Relaxed structures from a DFT study of Cr on Mo's site beside a vacancy of Se in free-standing monolayer 2H-MoSe2

They can include metastable forms and reference structures, such as a clean host or a free molecule. Learned potentials proposed many of the starting structures, and made any amorphous part.

A slab (CrMo35Se71, charge -1, net moment 1 μB), relaxed in r2SCAN+rVV10:
107
Lattice="19.822 0 0 -9.911 17.1663 0 0 0 19" pbc="T T F"
Se 0.006 1.82 7.829
Se 3.304 1.926 7.821
Se 16.53 1.924 7.828
Se -1.655 4.764 7.814
Se 1.662 4.766 7.813
Se -8.26 16.203 7.799
Se 8.24 16.187 7.788
Se 6.609 1.913 7.881
Se 9.913 1.911 7.9
Se 13.218 1.912 7.885
Se 4.957 4.772 7.881
Se 8.26 4.769 7.902
Se 11.566 4.768 7.903
Se 14.869 4.768 7.885
Se -3.305 7.625 7.881
Se 0 7.637 7.865
Se 3.304 7.625 7.88
Se 6.607 7.628 7.896
Se 9.912 7.626 7.903
Se 13.217 7.627 7.898
Se -4.955 10.487 7.891
Se -1.654 10.493 7.883
Se 1.651 10.492 7.882
Se 4.951 10.483 7.89
Se 8.256 10.484 7.889
Se 11.566 10.486 7.89
Se -6.6 13.345 7.864
Se 3.296 13.349 7.882
Se 6.59 13.335 7.861
Se 9.91 13.341 7.856
Se -3.302 13.351 7.883
Se -0.002 13.353 7.887
Se -4.947 16.213 7.856
Se -1.649 16.215 7.886
Se 1.649 16.215 7.888
Se 4.945 16.212 7.863
Cr 9.879 17.07 9.33
Mo -1.584 2.869 9.434
Mo 1.594 2.875 9.423
Mo 3.297 0.03 9.475
Mo 6.6 0.002 9.531
Mo 9.911 -0.001 9.549
Mo 13.221 0.002 9.536
Mo 16.534 0.016 9.481
Mo 4.937 2.861 9.52
Mo 14.891 2.856 9.525
Mo -3.28 5.705 9.525
Mo 0.002 5.696 9.488
Mo 3.281 5.706 9.524
Mo -4.948 8.578 9.548
Mo -1.651 8.579 9.532
Mo 1.651 8.579 9.531
Mo 4.948 8.576 9.547
Mo -3.303 11.445 9.542
Mo -0.001 11.443 9.541
Mo 3.3 11.444 9.542
Mo 6.603 11.447 9.54
Mo 9.91 11.449 9.535
Mo -6.606 11.452 9.541
Mo -8.26 14.318 9.493
Mo -4.963 14.312 9.525
Mo -1.654 14.308 9.542
Mo 1.652 14.306 9.543
Mo 4.957 14.305 9.526
Mo 8.248 14.309 9.491
Mo 8.252 2.859 9.552
Mo 11.573 2.858 9.555
Mo 6.6 5.722 9.551
Mo 9.912 5.72 9.56
Mo 13.225 5.719 9.553
Mo 8.256 8.584 9.554
Mo 11.567 8.584 9.555
Se 3.193 1.924 11.13
Se 16.636 1.909 11.135
Se -8.361 16.329 11.059
Se 8.342 16.3 11.072
Se 6.576 1.904 11.193
Se 9.911 1.905 11.207
Se 13.249 1.903 11.197
Se -1.587 4.696 11.159
Se 1.59 4.696 11.158
Se 4.928 4.755 11.187
Se 8.25 4.765 11.211
Se 11.574 4.764 11.212
Se 14.898 4.753 11.19
Se -3.285 7.606 11.192
Se 0.001 7.596 11.167
Se 3.285 7.605 11.192
Se 6.599 7.628 11.208
Se 9.912 7.632 11.212
Se 13.224 7.628 11.209
Se -4.955 10.495 11.2
Se -1.651 10.483 11.195
Se 1.649 10.482 11.195
Se 4.952 10.491 11.199
Se 8.259 10.504 11.2
Se 11.562 10.506 11.2
Se -6.629 13.385 11.18
Se -3.316 13.361 11.192
Se -0.002 13.351 11.198
Se 3.311 13.357 11.193
Se 6.621 13.375 11.181
Se 9.908 13.389 11.162
Se -4.996 16.234 11.166
Se -1.665 16.216 11.197
Se 1.661 16.214 11.199
Se 4.993 16.227 11.167

A slab (CrMo35Se71, charge -1, net moment 3 μB), relaxed in r2SCAN+rVV10:
107
Lattice="19.822 0 0 -9.911 17.1663 0 0 0 19" pbc="T T F"
Se 3.349 1.913 7.806
Se 16.471 1.913 7.806
Se -1.666 4.792 7.826
Se 1.665 4.792 7.826
Se -8.217 16.173 7.785
Se 8.216 16.174 7.786
Se 6.624 1.911 7.875
Se 9.911 1.91 7.893
Se 13.197 1.911 7.875
Se 4.962 4.778 7.887
Se 8.261 4.776 7.898
Se 11.56 4.776 7.899
Se 14.859 4.778 7.888
Se -3.307 7.635 7.89
Se -0.001 7.629 7.889
Se 3.306 7.635 7.89
Se 6.608 7.636 7.901
Se 9.91 7.636 7.907
Se 13.213 7.636 7.901
Se -4.951 10.485 7.899
Se -1.65 10.486 7.894
Se 1.649 10.486 7.894
Se 4.95 10.486 7.899
Se 8.256 10.492 7.897
Se 11.565 10.492 7.897
Se -6.587 13.332 7.867
Se -3.292 13.34 7.885
Se 0 13.343 7.891
Se 3.292 13.341 7.886
Se 6.586 13.333 7.867
Se 9.91 13.349 7.873
Se -4.926 16.2 7.855
Se -1.642 16.206 7.882
Se 1.641 16.206 7.882
Se 4.926 16.2 7.856
Se -0.001 1.812 8.005
Cr 9.911 16.944 9.337
Mo 1.711 2.889 9.43
Mo 18.11 2.89 9.43
Mo 3.326 0.022 9.475
Mo 6.615 -0.001 9.528
Mo 13.206 -0.001 9.529
Mo 16.495 0.022 9.475
Mo 4.959 2.853 9.52
Mo 8.259 2.862 9.548
Mo 11.562 2.862 9.548
Mo 14.862 2.853 9.521
Mo -3.289 5.72 9.535
Mo -0.001 5.695 9.519
Mo 3.288 5.72 9.535
Mo -1.654 8.579 9.548
Mo 1.653 8.579 9.548
Mo -6.602 11.449 9.549
Mo 6.601 11.449 9.549
Mo 9.91 11.454 9.544
Mo -8.233 14.312 9.501
Mo -4.949 14.301 9.529
Mo -1.649 14.303 9.545
Mo 1.649 14.303 9.545
Mo 4.949 14.301 9.529
Mo 8.232 14.312 9.501
Mo 0 17.163 9.544
Mo 6.607 5.727 9.552
Mo 9.91 5.725 9.559
Mo 13.214 5.727 9.552
Mo -4.952 8.581 9.557
Mo 4.951 8.581 9.557
Mo 8.256 8.59 9.56
Mo 11.564 8.59 9.56
Mo -3.298 11.441 9.552
Mo 0 11.438 9.552
Mo 3.297 11.441 9.552
Se -8.314 16.304 11.082
Se 8.314 16.304 11.082
Se 3.251 1.911 11.152
Se 6.596 1.902 11.191
Se 9.91 1.904 11.203
Se 13.225 1.902 11.192
Se 16.57 1.911 11.152
Se -1.626 4.706 11.171
Se 1.625 4.706 11.171
Se 4.941 4.755 11.186
Se 8.254 4.766 11.21
Se 11.567 4.766 11.21
Se 14.88 4.756 11.186
Se -3.295 7.613 11.206
Se -0.001 7.598 11.188
Se 3.294 7.613 11.206
Se 6.603 7.63 11.214
Se 9.91 7.635 11.215
Se 13.218 7.63 11.214
Se -4.953 10.494 11.209
Se -1.65 10.483 11.209
Se 1.649 10.483 11.209
Se 4.952 10.494 11.209
Se 8.26 10.509 11.208
Se 11.561 10.509 11.208
Se -6.613 13.376 11.19
Se -3.307 13.357 11.199
Se 0 13.351 11.204
Se 3.306 13.357 11.2
Se 6.612 13.376 11.191
Se 9.911 13.4 11.163
Se -4.973 16.226 11.165
Se -1.657 16.213 11.198
Se 1.656 16.213 11.198
Se 4.972 16.226 11.165

A slab (CrMo35Se71, charge -1, net moment 5 μB), relaxed in r2SCAN+rVV10:
107
Lattice="19.822 0 0 -9.911 17.1663 0 0 0 19" pbc="T T F"
Se 3.339 1.902 7.841
Se 16.447 1.91 7.832
Se -1.668 4.866 7.809
Se -8.147 16.128 7.753
Se 8.217 16.196 7.836
Se 6.62 1.908 7.906
Se 9.901 1.908 7.924
Se 13.179 1.91 7.903
Se 1.654 4.789 7.866
Se 4.952 4.771 7.925
Se 8.251 4.772 7.93
Se 11.548 4.774 7.926
Se 14.85 4.79 7.907
Se 0.007 7.643 7.922
Se 3.306 7.635 7.923
Se 6.602 7.631 7.934
Se 9.902 7.631 7.934
Se 13.206 7.637 7.924
Se -3.312 7.662 7.908
Se -4.944 10.486 7.919
Se -1.641 10.495 7.92
Se 1.656 10.492 7.927
Se 4.953 10.486 7.932
Se 8.252 10.486 7.926
Se 11.565 10.483 7.92
Se -6.566 13.309 7.884
Se -3.279 13.338 7.91
Se 0.008 13.345 7.923
Se 3.298 13.341 7.921
Se 6.599 13.338 7.902
Se 9.914 13.334 7.887
Se -4.906 16.193 7.882
Se -1.636 16.205 7.913
Se 1.639 16.206 7.916
Se 4.907 16.192 7.878
Se -0.043 1.802 8.14
Cr 10.04 16.833 9.342
Mo 16.449 0.01 9.51
Mo 1.718 2.882 9.473
Mo 14.843 2.861 9.542
Mo 18.025 3.01 9.45
Mo -3.3 5.75 9.548
Mo -0.014 5.709 9.548
Mo -8.22 14.278 9.512
Mo 8.261 14.311 9.529
Mo -6.577 17.16 9.497
Mo 13.202 -0.001 9.562
Mo 4.954 2.839 9.554
Mo 8.252 2.859 9.58
Mo 11.551 2.861 9.578
Mo 3.28 5.723 9.569
Mo 6.6 5.722 9.586
Mo 9.902 5.723 9.588
Mo 13.205 5.729 9.575
Mo -4.957 8.589 9.579
Mo -1.654 8.592 9.574
Mo 1.658 8.587 9.582
Mo 4.95 8.581 9.591
Mo 8.253 8.586 9.59
Mo 11.559 8.586 9.584
Mo -6.594 11.436 9.571
Mo -3.293 11.442 9.578
Mo 0.005 11.443 9.584
Mo 3.303 11.443 9.587
Mo 6.604 11.45 9.581
Mo 9.912 11.448 9.567
Mo -4.937 14.291 9.552
Mo -1.643 14.301 9.576
Mo 1.653 14.304 9.579
Mo 4.954 14.308 9.562
Mo -3.288 17.162 9.56
Mo -0.002 17.163 9.578
Se -8.274 16.246 11.126
Se 8.323 16.34 11.094
Se 3.25 1.887 11.186
Se 6.593 1.897 11.226
Se 9.904 1.905 11.237
Se 13.217 1.91 11.222
Se 16.55 1.902 11.175
Se 1.615 4.707 11.203
Se 4.931 4.747 11.216
Se -1.652 4.761 11.22
Se 8.248 4.764 11.243
Se 11.561 4.768 11.237
Se 14.874 4.768 11.205
Se -3.303 7.631 11.229
Se -0.001 7.612 11.217
Se 3.294 7.615 11.242
Se 6.601 7.627 11.247
Se 9.907 7.633 11.244
Se 13.213 7.631 11.237
Se -4.95 10.494 11.236
Se -1.647 10.488 11.239
Se 1.654 10.488 11.244
Se 4.958 10.496 11.244
Se 8.262 10.506 11.236
Se 11.563 10.502 11.231
Se -6.6 13.357 11.21
Se -3.3 13.353 11.228
Se 0.004 13.352 11.238
Se 3.313 13.358 11.233
Se 6.63 13.385 11.217
Se 9.926 13.387 11.189
Se -4.962 16.213 11.191
Se -1.654 16.21 11.232
Se 1.654 16.215 11.232
Se 4.956 16.217 11.212

A slab (CrMo35Se71, charge -1, net moment 3 μB), relaxed in HSE06:
107
Lattice="19.6876 0 0 -9.8438 17.05 0 0 0 19" pbc="T T F"
Se 3.33 1.898 7.815
Se 16.357 1.898 7.814
Se -1.658 4.775 7.83
Se 1.658 4.774 7.831
Se -8.14 16.054 7.787
Se 8.14 16.054 7.787
Se 6.583 1.898 7.883
Se 9.843 1.897 7.902
Se 13.104 1.898 7.883
Se 4.931 4.748 7.897
Se 8.206 4.745 7.909
Se 11.481 4.745 7.909
Se 14.756 4.748 7.896
Se -3.286 7.588 7.902
Se 0 7.584 7.902
Se 3.285 7.588 7.902
Se 6.564 7.586 7.913
Se 9.843 7.585 7.919
Se 13.123 7.586 7.913
Se -4.916 10.414 7.911
Se -1.638 10.416 7.907
Se 1.638 10.416 7.907
Se 4.916 10.414 7.912
Se 8.2 10.42 7.91
Se 11.487 10.42 7.91
Se -6.536 13.236 7.878
Se -3.267 13.247 7.898
Se 3.267 13.247 7.898
Se 6.536 13.236 7.878
Se 0 13.251 7.904
Se 9.844 13.257 7.885
Se -4.882 16.085 7.863
Se -1.628 16.094 7.892
Se 1.627 16.094 7.892
Se 4.882 16.085 7.863
Se 0 1.818 7.994
Cr 9.844 16.809 9.342
Mo 1.7 2.886 9.424
Mo 17.988 2.886 9.423
Mo 3.319 0.012 9.477
Mo 6.576 -0.001 9.531
Mo 13.111 -0.001 9.531
Mo 16.368 0.012 9.476
Mo 4.929 2.835 9.52
Mo 11.483 2.843 9.55
Mo 14.758 2.835 9.519
Mo -3.268 5.686 9.537
Mo 0 5.663 9.522
Mo 3.267 5.686 9.538
Mo 9.843 11.374 9.549
Mo -8.171 14.205 9.505
Mo -4.911 14.202 9.533
Mo -1.637 14.205 9.55
Mo 1.636 14.205 9.55
Mo 4.91 14.202 9.533
Mo 8.171 14.206 9.505
Mo 0 17.047 9.548
Mo 8.204 2.843 9.55
Mo 6.564 5.689 9.556
Mo 9.844 5.687 9.563
Mo 13.123 5.689 9.555
Mo -4.919 8.523 9.562
Mo -1.643 8.523 9.553
Mo 1.642 8.523 9.554
Mo 4.919 8.523 9.563
Mo 8.201 8.531 9.565
Mo 11.486 8.531 9.565
Mo -6.555 11.368 9.555
Mo -3.275 11.363 9.558
Mo 0 11.361 9.558
Mo 3.274 11.363 9.558
Mo 6.554 11.368 9.555
Se 3.23 1.902 11.139
Se 16.457 1.902 11.138
Se -8.236 16.18 11.089
Se 8.236 16.181 11.088
Se 6.552 1.89 11.186
Se 9.844 1.892 11.198
Se 13.135 1.89 11.185
Se -1.618 4.682 11.166
Se 1.617 4.682 11.166
Se 4.909 4.723 11.18
Se 8.199 4.734 11.206
Se 11.488 4.734 11.206
Se 14.779 4.723 11.179
Se 0 7.55 11.186
Se -3.274 7.562 11.204
Se 3.274 7.563 11.204
Se 6.56 7.578 11.213
Se 9.844 7.583 11.213
Se 13.127 7.578 11.212
Se -4.919 10.422 11.209
Se -1.639 10.412 11.209
Se 1.638 10.412 11.209
Se 4.918 10.422 11.209
Se 8.204 10.437 11.207
Se 11.483 10.437 11.206
Se -6.563 13.281 11.189
Se -3.282 13.265 11.199
Se 0 13.26 11.203
Se 3.281 13.265 11.199
Se 6.562 13.282 11.189
Se 9.844 13.308 11.159
Se -4.929 16.114 11.164
Se -1.643 16.104 11.195
Se 1.643 16.104 11.195
Se 4.929 16.114 11.164

A slab (CrMo35Se71, charge -1, net moment 5 μB), relaxed in HSE06:
107
Lattice="19.6876 0 0 -9.8438 17.05 0 0 0 19" pbc="T T F"
Se 3.322 1.885 7.845
Se 16.329 1.891 7.84
Se -1.657 4.84 7.812
Se -8.075 16.009 7.761
Se 8.143 16.079 7.84
Se 6.579 1.893 7.911
Se 9.835 1.894 7.93
Se 13.088 1.895 7.911
Se 4.921 4.741 7.929
Se 8.197 4.74 7.935
Se 11.47 4.741 7.932
Se 1.649 4.77 7.867
Se 14.748 4.758 7.915
Se -3.29 7.612 7.915
Se 0.007 7.594 7.929
Se 3.285 7.587 7.929
Se 6.558 7.58 7.94
Se 9.836 7.58 7.94
Se 13.117 7.586 7.931
Se -4.909 10.414 7.927
Se -1.629 10.423 7.929
Se 1.645 10.42 7.935
Se 4.918 10.414 7.939
Se 8.196 10.415 7.933
Se 11.488 10.412 7.928
Se -6.517 13.215 7.894
Se -3.254 13.245 7.919
Se 3.273 13.248 7.929
Se 6.548 13.242 7.909
Se 9.848 13.245 7.899
Se 0.008 13.253 7.931
Se -4.863 16.077 7.888
Se -1.621 16.092 7.92
Se 1.626 16.094 7.923
Se 4.866 16.078 7.886
Se -0.034 1.807 8.115
Cr 9.966 16.714 9.349
Mo 17.903 2.988 9.444
Mo 16.328 0.004 9.513
Mo 4.925 2.82 9.55
Mo 14.739 2.842 9.542
Mo 1.709 2.877 9.46
Mo -3.279 5.715 9.546
Mo -0.012 5.674 9.547
Mo -8.158 14.174 9.517
Mo 8.195 14.203 9.531
Mo -6.515 17.035 9.498
Mo 8.197 2.84 9.578
Mo 11.472 2.842 9.577
Mo 3.261 5.689 9.567
Mo 6.558 5.684 9.584
Mo 9.836 5.684 9.587
Mo 13.115 5.691 9.574
Mo -4.923 8.531 9.58
Mo -1.643 8.533 9.575
Mo 1.648 8.529 9.583
Mo 4.918 8.523 9.591
Mo 8.197 8.527 9.589
Mo 11.481 8.527 9.584
Mo -6.547 11.355 9.573
Mo -3.269 11.362 9.58
Mo 0.006 11.364 9.586
Mo 3.28 11.364 9.588
Mo 6.557 11.369 9.581
Mo 9.845 11.368 9.568
Mo -4.898 14.191 9.554
Mo -1.63 14.203 9.577
Mo 1.641 14.205 9.581
Mo 4.916 14.208 9.563
Mo -3.259 17.045 9.56
Mo -0.001 17.046 9.578
Mo 3.264 17.047 9.563
Se -8.196 16.126 11.129
Se 8.25 16.214 11.095
Se 3.23 1.88 11.171
Se 6.549 1.885 11.216
Se 9.837 1.892 11.229
Se 13.125 1.896 11.215
Se 16.432 1.886 11.167
Se -1.643 4.73 11.209
Se 1.609 4.681 11.193
Se 4.9 4.715 11.206
Se 8.193 4.732 11.233
Se 11.482 4.736 11.229
Se 14.774 4.737 11.196
Se -3.281 7.579 11.223
Se -0.001 7.56 11.21
Se 3.274 7.564 11.235
Se 6.558 7.574 11.239
Se 9.84 7.581 11.236
Se 13.124 7.579 11.23
Se -4.915 10.42 11.231
Se -1.635 10.415 11.234
Se 1.643 10.416 11.239
Se 4.924 10.422 11.238
Se 8.207 10.433 11.229
Se 11.485 10.43 11.225
Se -6.55 13.262 11.207
Se -3.274 13.259 11.224
Se 0.005 13.26 11.233
Se 3.288 13.265 11.228
Se 6.579 13.288 11.213
Se 9.858 13.295 11.182
Se -4.918 16.101 11.188
Se -1.639 16.099 11.226
Se 1.641 16.103 11.227
Se 4.915 16.104 11.208

A slab (CrMo35Se71, charge -1, net moment 1 μB), relaxed in HSE06:
107
Lattice="19.6876 0 0 -9.8438 17.05 0 0 0 19" pbc="T T F"
Se 3.306 1.901 7.824
Se 16.395 1.896 7.826
Se -1.646 4.77 7.805
Se 1.659 4.757 7.82
Se -8.178 16.077 7.804
Se 8.151 16.06 7.79
Se 0.008 1.834 7.883
Se 6.574 1.896 7.889
Se 9.846 1.895 7.909
Se 13.118 1.894 7.891
Se 4.928 4.742 7.894
Se 8.206 4.738 7.911
Se 11.485 4.736 7.911
Se 14.765 4.738 7.893
Se -3.285 7.587 7.89
Se 0.003 7.59 7.885
Se 3.285 7.581 7.895
Se 6.564 7.578 7.909
Se 9.845 7.576 7.915
Se 13.125 7.578 7.907
Se -4.919 10.417 7.905
Se -1.64 10.424 7.897
Se 1.639 10.421 7.899
Se 4.915 10.41 7.905
Se 8.2 10.412 7.903
Se 11.489 10.414 7.904
Se -6.548 13.248 7.879
Se 6.538 13.235 7.875
Se 9.845 13.249 7.875
Se -3.274 13.256 7.897
Se -0.001 13.259 7.903
Se 3.269 13.252 7.896
Se -4.898 16.094 7.867
Se -1.632 16.1 7.898
Se 1.633 16.099 7.899
Se 4.897 16.091 7.877
Cr 9.809 16.897 9.346
Mo -1.637 2.893 9.42
Mo 1.637 2.879 9.417
Mo 3.299 0.018 9.482
Mo 6.566 -0.001 9.536
Mo 13.122 0 9.54
Mo 16.406 0 9.49
Mo 4.917 2.838 9.521
Mo 14.779 2.831 9.522
Mo -3.261 5.68 9.523
Mo 0.001 5.662 9.499
Mo 3.262 5.677 9.532
Mo -1.642 8.525 9.539
Mo 1.643 8.524 9.542
Mo -6.559 11.371 9.549
Mo 6.556 11.363 9.548
Mo 9.843 11.369 9.542
Mo -8.194 14.211 9.503
Mo -4.922 14.209 9.534
Mo 4.915 14.2 9.534
Mo 8.183 14.199 9.499
Mo 8.201 2.84 9.555
Mo 11.492 2.839 9.556
Mo 6.56 5.684 9.555
Mo 9.846 5.681 9.563
Mo 13.132 5.682 9.553
Mo -4.918 8.522 9.553
Mo 4.917 8.518 9.556
Mo 8.202 8.525 9.56
Mo 11.488 8.525 9.56
Mo -3.278 11.366 9.551
Mo -0.001 11.364 9.551
Mo 3.276 11.363 9.552
Mo -1.64 14.208 9.55
Mo 1.639 14.206 9.551
Mo 0.001 17.047 9.554
Se 3.197 1.912 11.128
Se 16.503 1.892 11.129
Se -8.273 16.2 11.08
Se 8.248 16.16 11.095
Se 6.541 1.891 11.189
Se 9.845 1.892 11.203
Se 13.153 1.892 11.192
Se -1.594 4.684 11.157
Se 1.592 4.677 11.156
Se 4.901 4.722 11.182
Se 8.198 4.732 11.207
Se 11.495 4.732 11.207
Se 14.794 4.721 11.178
Se 0 7.548 11.168
Se -3.268 7.559 11.189
Se 3.268 7.557 11.195
Se 6.557 7.575 11.208
Se 9.846 7.579 11.21
Se 13.134 7.574 11.206
Se -4.921 10.422 11.201
Se -1.64 10.411 11.198
Se 1.637 10.411 11.2
Se 4.918 10.417 11.202
Se 8.204 10.43 11.2
Se 11.484 10.432 11.2
Se -6.576 13.287 11.183
Se -3.289 13.267 11.195
Se -0.002 13.259 11.2
Se 3.284 13.262 11.197
Se 6.569 13.275 11.182
Se 9.842 13.296 11.159
Se -4.946 16.118 11.168
Se -1.649 16.104 11.198
Se 1.647 16.103 11.199
Se 4.943 16.109 11.167

A slab (CrMo35Se71, charge -2, net moment 2 μB), relaxed in r2SCAN+rVV10:
107
Lattice="19.822 0 0 -9.911 17.1663 0 0 0 19" pbc="T T F"
Se -0.001 1.8 7.837
Se 3.309 1.919 7.815
Se 16.512 1.919 7.818
Se -1.656 4.769 7.819
Se 1.654 4.769 7.818
Se -8.227 16.186 7.787
Se -4.931 16.204 7.85
Se 8.226 16.186 7.789
Se 6.61 1.911 7.878
Se 9.911 1.91 7.897
Se 13.212 1.911 7.881
Se 4.954 4.773 7.88
Se 8.258 4.771 7.902
Se 11.564 4.77 7.903
Se 14.866 4.773 7.882
Se -3.302 7.626 7.885
Se -0.001 7.641 7.867
Se 3.301 7.627 7.884
Se 6.605 7.632 7.9
Se 9.911 7.632 7.907
Se 13.216 7.631 7.901
Se -4.95 10.484 7.895
Se -1.651 10.492 7.886
Se 1.65 10.492 7.886
Se 4.949 10.485 7.895
Se 8.255 10.492 7.896
Se 11.566 10.492 7.896
Se -6.588 13.338 7.864
Se -3.293 13.345 7.883
Se 0 13.349 7.888
Se 3.293 13.346 7.884
Se 6.587 13.339 7.865
Se 9.91 13.354 7.866
Se -1.644 16.21 7.883
Se 1.644 16.211 7.885
Se 4.931 16.205 7.853
Cr 9.911 17.019 9.33
Mo -1.604 2.865 9.417
Mo 1.604 2.864 9.414
Mo 3.324 0.022 9.47
Mo 16.497 0.022 9.473
Mo 4.938 2.86 9.514
Mo 14.882 2.86 9.517
Mo -3.281 5.706 9.526
Mo -0.001 5.709 9.492
Mo 3.28 5.706 9.523
Mo -1.648 8.581 9.536
Mo 1.647 8.581 9.535
Mo -3.298 11.443 9.546
Mo 0 11.442 9.545
Mo 3.297 11.443 9.546
Mo -6.599 11.45 9.545
Mo 6.599 11.45 9.545
Mo 9.91 11.457 9.54
Mo -8.239 14.314 9.495
Mo -4.949 14.306 9.526
Mo -1.649 14.304 9.542
Mo 1.649 14.304 9.543
Mo 4.948 14.306 9.528
Mo 8.238 14.315 9.496
Mo -3.303 17.163 9.528
Mo -0.001 17.163 9.547
Mo 3.302 17.163 9.531
Mo 8.252 2.858 9.55
Mo 11.569 2.858 9.552
Mo 6.598 5.722 9.55
Mo 9.91 5.722 9.56
Mo 13.223 5.722 9.552
Mo -4.946 8.578 9.552
Mo 4.945 8.578 9.551
Mo 8.255 8.588 9.557
Mo 11.566 8.588 9.558
Se 3.196 1.916 11.125
Se 16.625 1.917 11.128
Se -8.325 16.314 11.069
Se 8.326 16.314 11.071
Se 6.575 1.902 11.188
Se 9.91 1.904 11.204
Se 13.245 1.903 11.191
Se -1.589 4.686 11.155
Se 1.589 4.686 11.153
Se 4.925 4.752 11.184
Se 8.248 4.764 11.209
Se 11.572 4.764 11.21
Se 14.896 4.753 11.187
Se -3.283 7.603 11.195
Se 0 7.598 11.173
Se 3.282 7.602 11.194
Se 6.597 7.628 11.209
Se 9.91 7.635 11.213
Se 13.224 7.629 11.21
Se -4.95 10.492 11.203
Se -1.649 10.482 11.2
Se 1.648 10.482 11.2
Se 4.949 10.492 11.203
Se 8.259 10.51 11.202
Se 11.562 10.511 11.202
Se -6.616 13.381 11.184
Se -3.308 13.358 11.195
Se -0.001 13.35 11.201
Se 3.307 13.357 11.196
Se 6.615 13.381 11.185
Se 9.911 13.404 11.161
Se -4.982 16.229 11.166
Se -1.661 16.214 11.196
Se 1.659 16.214 11.198
Se 4.981 16.229 11.168

A slab (CrMo35Se71, charge -2, net moment 4 μB), relaxed in r2SCAN+rVV10:
107
Lattice="19.822 0 0 -9.911 17.1663 0 0 0 19" pbc="T T F"
Se 3.338 1.897 7.827
Se 16.428 1.925 7.808
Se -1.67 4.845 7.806
Se -8.151 16.127 7.763
Se 8.229 16.199 7.82
Se 6.618 1.906 7.898
Se 9.901 1.907 7.917
Se 13.176 1.908 7.898
Se 1.651 4.784 7.853
Se 4.949 4.769 7.916
Se 8.251 4.772 7.923
Se 11.549 4.773 7.918
Se 14.852 4.79 7.905
Se 0.004 7.637 7.908
Se 3.303 7.631 7.914
Se 6.601 7.632 7.926
Se 9.902 7.634 7.927
Se 13.208 7.638 7.915
Se -3.31 7.662 7.891
Se -4.941 10.486 7.908
Se -1.64 10.494 7.906
Se 1.655 10.489 7.914
Se 4.952 10.487 7.924
Se 8.253 10.493 7.918
Se 11.565 10.49 7.911
Se -6.557 13.307 7.869
Se -3.275 13.337 7.897
Se 0.008 13.344 7.911
Se 3.296 13.342 7.909
Se 6.593 13.342 7.888
Se 9.912 13.353 7.893
Se -4.906 16.19 7.874
Se -1.636 16.203 7.902
Se 1.639 16.205 7.904
Se 4.92 16.203 7.875
Se -0.054 1.789 8.143
Mo 18 2.969 9.446
Cr 10.014 16.838 9.351
Mo 16.463 0.052 9.495
Mo 4.951 2.836 9.544
Mo 1.712 2.874 9.456
Mo 14.841 2.855 9.536
Mo -0.017 5.705 9.534
Mo -3.291 5.762 9.535
Mo -8.19 14.28 9.508
Mo -4.931 14.284 9.542
Mo 8.234 14.323 9.522
Mo -6.573 17.16 9.49
Mo 8.249 2.858 9.572
Mo 11.548 2.862 9.57
Mo 3.276 5.719 9.558
Mo 6.598 5.722 9.577
Mo 9.902 5.723 9.58
Mo 13.203 5.731 9.566
Mo -4.952 8.59 9.567
Mo -1.656 8.592 9.56
Mo 1.654 8.585 9.57
Mo 4.948 8.58 9.581
Mo 8.25 8.59 9.58
Mo 11.561 8.592 9.574
Mo -6.589 11.438 9.56
Mo -3.289 11.442 9.565
Mo 0.006 11.441 9.571
Mo 3.299 11.443 9.575
Mo 6.603 11.455 9.571
Mo 9.913 11.452 9.558
Mo -1.642 14.299 9.564
Mo 1.651 14.303 9.567
Mo 4.952 14.304 9.55
Mo -3.286 17.159 9.55
Mo -0.002 17.159 9.568
Mo 3.287 17.16 9.552
Se -8.265 16.237 11.115
Se 8.329 16.341 11.092
Se 3.243 1.884 11.175
Se 6.589 1.895 11.216
Se 9.903 1.902 11.226
Se 13.214 1.904 11.212
Se 16.535 1.9 11.189
Se -1.659 4.748 11.196
Se 1.605 4.698 11.187
Se 4.927 4.745 11.206
Se 8.247 4.764 11.233
Se 11.562 4.769 11.229
Se 14.879 4.77 11.189
Se -3.299 7.633 11.219
Se -0.006 7.606 11.202
Se 3.289 7.611 11.229
Se 6.599 7.628 11.237
Se 9.908 7.637 11.232
Se 13.216 7.634 11.225
Se -4.945 10.492 11.223
Se -1.645 10.487 11.226
Se 1.652 10.486 11.232
Se 4.955 10.497 11.23
Se 8.263 10.513 11.225
Se 11.564 10.509 11.22
Se -3.295 13.349 11.218
Se 0.005 13.349 11.225
Se -6.587 13.352 11.208
Se 3.311 13.359 11.221
Se 6.621 13.388 11.212
Se 9.922 13.402 11.169
Se -4.959 16.208 11.181
Se -1.653 16.207 11.222
Se 1.655 16.211 11.223
Se 4.972 16.228 11.188
